Relaxed structures: Fm-3m Au(111) on R-3m Pt3Te4(0001)

13 cells of Au(111) on 7 of Pt3Te4(0001), with [4-1-3] along [41-50]; the film is strained by +0.9% and +0.9% in the plane and −1.2% along its normal. The learned potential PET-MAD placed the film on the substrate, for up to three pairs of terminations. DFT then relaxed up to 6 Å on each side of the interface, with the rest of the substrate held and the rest of the film rigid, and the same atoms of each slab alone.

The interface (Au65Pt21Te28), relaxed in r2SCAN+rVV10:
114
Lattice="-1.9985 10.3844 0 -7.9939 -6.923 0 0 0 34.56" pbc="T T F"
Te -8.005 -4.62 6.541
Te -6.007 -1.158 6.541
Te -2.01 -1.158 6.541
Te -8.005 2.303 6.541
Te -4.008 2.303 6.541
Te -6.007 5.765 6.541
Te -2.01 5.765 6.541
Pt -8.005 -2.314 7.945
Pt -4.008 -2.314 7.945
Pt -6.007 1.148 7.945
Pt -2.01 1.148 7.945
Pt -8.005 4.609 7.945
Pt -4.008 4.609 7.945
Pt -2.01 8.071 7.945
Te -6.007 -3.465 9.331
Te -8.005 -0.003 9.331
Te -4.008 -0.003 9.331
Te -0.011 -0.003 9.331
Te -6.007 3.458 9.331
Te -2.01 3.458 9.331
Te -4.008 6.92 9.331
Te -7.99 -4.629 12.032
Te -2.004 -1.152 12.024
Te -8.006 2.303 12.037
Te -4.023 2.308 12.038
Te -1.998 5.73 12.043
Te -6.007 -1.156 12.076
Te -5.973 5.777 12.052
Pt -2.017 1.164 13.236
Pt -7.977 4.623 13.245
Pt -2.012 8.049 13.229
Pt -7.999 -2.33 13.275
Pt -3.997 -2.302 13.268
Pt -6.011 1.16 13.271
Pt -4 4.602 13.278
Pt -9.986 3.463 14.644
Pt -5.978 -3.452 14.74
Pt -7.997 -0.004 14.72
Pt -3.998 0.019 14.721
Pt -5.981 3.475 14.741
Pt -1.998 3.459 14.741
Pt -3.995 6.917 14.719
Te -7.977 -4.655 15.898
Te -1.968 -1.133 15.873
Te -8.023 2.312 15.891
Te -5.99 -1.14 15.988
Te -3.981 2.295 16.001
Te -6.005 5.775 16.009
Te -1.996 5.794 15.967
Au -8.608 2.339 18.549
Au -7.884 -5.337 18.551
Au -6.194 -2.958 18.601
Au -1.582 -0.867 18.555
Au -4.49 -0.607 18.578
Au -7.369 -0.324 18.584
Au -2.799 1.831 18.586
Au -5.684 2.07 18.595
Au -1.09 4.245 18.593
Au -6.948 4.758 18.573
Au -2.321 6.856 18.569
Au -5.277 7.123 18.578
Au -4.016 4.481 18.67
Au -6.334 -4.664 20.92
Au -4.619 -2.265 20.942
Au -2.936 0.128 20.908
Au -5.866 0.41 20.945
Au -8.783 0.684 20.911
Au -1.262 2.525 20.921
Au -7.098 3.081 20.91
Au -3.694 7.85 20.904
Au -2.02 10.257 20.868
Au -7.559 -1.996 20.957
Au -4.176 2.795 20.963
Au -2.472 5.201 20.964
Au -5.405 5.466 20.956
Au -4.782 -3.94 23.255
Au -7.703 -3.674 23.255
Au -3.091 -1.544 23.255
Au -6.012 -1.278 23.255
Au -8.933 -1.011 23.255
Au -1.401 0.853 23.255
Au -4.321 1.119 23.255
Au -7.242 1.385 23.255
Au -2.63 3.515 23.255
Au -5.551 3.781 23.255
Au -8.472 4.048 23.255
Au -3.86 6.178 23.255
Au -2.169 8.574 23.255
Au -7.854 -5.362 25.594
Au -6.163 -2.966 25.594
Au -1.551 -0.835 25.594
Au -4.472 -0.569 25.594
Au -7.393 -0.303 25.594
Au -2.781 1.827 25.594
Au -5.702 2.093 25.594
Au -8.623 2.36 25.594
Au -1.09 4.224 25.594
Au -4.011 4.49 25.594
Au -6.932 4.756 25.594
Au -2.32 6.886 25.594
Au -5.241 7.153 25.594
Au -6.318 -4.65 27.986
Au -4.627 -2.254 27.986
Au -7.548 -1.987 27.986
Au -2.936 0.143 27.986
Au -5.857 0.409 27.986
Au -8.778 0.675 27.986
Au -1.245 2.539 27.986
Au -4.166 2.805 27.986
Au -7.087 3.072 27.986
Au -2.475 5.202 27.986
Au -5.396 5.468 27.986
Au -3.705 7.865 27.986
Au -2.014 10.261 27.986

The strained slab of Fm-3m Au(111) alone (Au65), relaxed in r2SCAN+rVV10:
65
Lattice="-1.9985 10.3844 0 -7.9939 -6.923 0 0 0 23.04" pbc="T T F"
Au -7.882 -5.376 6.845
Au -6.193 -2.979 6.844
Au -1.58 -0.85 6.846
Au -4.502 -0.584 6.845
Au -7.424 -0.317 6.844
Au -2.81 1.813 6.846
Au -5.731 2.079 6.844
Au -8.651 2.345 6.845
Au -1.119 4.21 6.844
Au -4.04 4.475 6.844
Au -6.96 4.743 6.844
Au -2.351 6.872 6.844
Au -5.271 7.139 6.844
Au -6.337 -4.666 9.205
Au -4.647 -2.27 9.205
Au -7.567 -2.003 9.205
Au -2.956 0.126 9.205
Au -5.878 0.393 9.205
Au -8.798 0.658 9.205
Au -1.264 2.523 9.206
Au -4.186 2.789 9.205
Au -7.107 3.056 9.205
Au -2.495 5.185 9.205
Au -5.415 5.452 9.205
Au -3.725 7.847 9.206
Au -2.033 10.245 9.206
Au -4.785 -3.95 11.525
Au -7.706 -3.684 11.525
Au -3.094 -1.554 11.525
Au -6.015 -1.288 11.525
Au -8.936 -1.021 11.525
Au -1.403 0.843 11.525
Au -4.324 1.109 11.525
Au -7.245 1.375 11.525
Au -2.633 3.505 11.525
Au -5.554 3.772 11.525
Au -8.475 4.038 11.525
Au -3.863 6.168 11.525
Au -2.172 8.564 11.525
Au -7.857 -5.372 13.864
Au -6.166 -2.976 13.864
Au -1.554 -0.845 13.864
Au -4.475 -0.579 13.864
Au -7.396 -0.313 13.864
Au -2.784 1.817 13.864
Au -5.705 2.084 13.864
Au -8.626 2.35 13.864
Au -1.093 4.214 13.864
Au -4.014 4.48 13.864
Au -6.935 4.746 13.864
Au -2.323 6.876 13.864
Au -5.244 7.143 13.864
Au -6.321 -4.66 16.256
Au -4.63 -2.263 16.256
Au -7.551 -1.997 16.256
Au -2.939 0.133 16.256
Au -5.86 0.399 16.256
Au -8.781 0.665 16.256
Au -1.248 2.529 16.256
Au -4.169 2.796 16.256
Au -7.09 3.062 16.256
Au -2.478 5.192 16.256
Au -5.399 5.458 16.256
Au -3.708 7.855 16.256
Au -2.017 10.251 16.256

The interface (Au65Pt21Te28), relaxed in r2SCAN+rVV10:
114
Lattice="-1.9985 10.3844 0 -7.9939 -6.923 0 0 0 34.56" pbc="T T F"
Te -7.992 -4.618 6.573
Te -5.994 -1.156 6.573
Te -1.997 -1.156 6.573
Te -7.992 2.305 6.573
Te -3.995 2.305 6.573
Te -5.994 5.767 6.573
Te -1.997 5.767 6.573
Pt -7.992 -2.31 7.777
Pt -3.995 -2.31 7.777
Pt -5.993 1.151 7.777
Pt -1.996 1.151 7.777
Pt -7.992 4.613 7.777
Pt -3.995 4.613 7.777
Pt -1.996 8.074 7.777
Pt -5.992 -3.463 9.249
Pt -7.99 -0.001 9.249
Pt -3.993 -0.001 9.249
Pt -9.989 3.46 9.249
Pt -5.992 3.46 9.249
Pt -1.995 3.46 9.249
Pt -3.993 6.922 9.249
Te -7.989 -4.615 10.479
Te -5.991 -1.153 10.479
Te -1.994 -1.153 10.479
Te -7.989 2.308 10.479
Te -3.992 2.308 10.479
Te -5.991 5.77 10.479
Te -1.994 5.77 10.479
Te -7.986 -2.293 13.071
Te -3.971 -2.287 13.13
Te -1.992 1.146 13.135
Te -7.97 4.597 13.14
Te -4.015 4.623 13.148
Te -2.009 8.096 13.136
Te -5.973 1.183 13.155
Pt -5.988 -3.451 14.468
Pt -7.997 0.014 14.482
Pt -3.977 0.009 14.54
Pt -1.994 3.469 14.479
Pt -4.004 6.947 14.536
Pt -2.002 10.38 14.532
Pt -5.992 3.471 14.576
Te -7.997 -4.579 15.842
Te -6.021 -1.17 15.85
Te -6.026 5.794 15.945
Te -1.974 5.765 15.858
Te -2.006 -1.147 16.009
Te -8.005 2.302 15.963
Te -3.98 2.318 15.966
Au -5.133 -4.323 18.535
Au -8.078 -4.052 18.515
Au -6.389 -1.633 18.514
Au -4.718 0.788 18.545
Au -7.609 1.049 18.535
Au -3.017 3.161 18.538
Au -1.319 5.558 18.516
Au -3.46 -1.895 18.55
Au -1.78 0.502 18.56
Au -5.913 3.428 18.637
Au -8.82 3.691 18.554
Au -4.222 5.81 18.565
Au -2.53 8.231 18.57
Au -8.217 -5.711 20.891
Au -6.526 -3.297 20.852
Au -1.92 -1.178 20.919
Au -4.837 -0.905 20.881
Au -7.771 -0.65 20.861
Au -3.138 1.476 20.905
Au -6.074 1.732 20.927
Au -8.996 2.012 20.918
Au -1.446 3.871 20.861
Au -4.359 4.148 20.93
Au -7.306 4.428 20.927
Au -2.689 6.544 20.901
Au -5.61 6.829 20.904
Au -6.669 -4.987 23.219
Au -4.978 -2.591 23.219
Au -7.899 -2.325 23.219
Au -3.287 -0.195 23.219
Au -6.208 0.072 23.219
Au -9.129 0.338 23.219
Au -1.596 2.202 23.219
Au -4.517 2.468 23.219
Au -7.438 2.734 23.219
Au -2.826 4.864 23.219
Au -5.747 5.131 23.219
Au -4.056 7.527 23.219
Au -2.365 9.924 23.219
Au -5.129 -4.279 25.558
Au -8.05 -4.013 25.558
Au -3.438 -1.883 25.558
Au -6.359 -1.616 25.558
Au -1.747 0.514 25.558
Au -4.668 0.78 25.558
Au -7.589 1.046 25.558
Au -2.977 3.176 25.558
Au -5.898 3.443 25.558
Au -8.819 3.709 25.558
Au -1.286 5.573 25.558
Au -4.207 5.839 25.558
Au -2.516 8.236 25.558
Au -8.205 -5.697 27.95
Au -6.514 -3.301 27.95
Au -1.902 -1.171 27.95
Au -4.823 -0.904 27.95
Au -7.744 -0.638 27.95
Au -3.132 1.492 27.95
Au -6.053 1.758 27.95
Au -8.974 2.025 27.95
Au -1.441 3.889 27.95
Au -4.362 4.155 27.95
Au -7.283 4.421 27.95
Au -2.671 6.551 27.95
Au -5.592 6.817 27.95
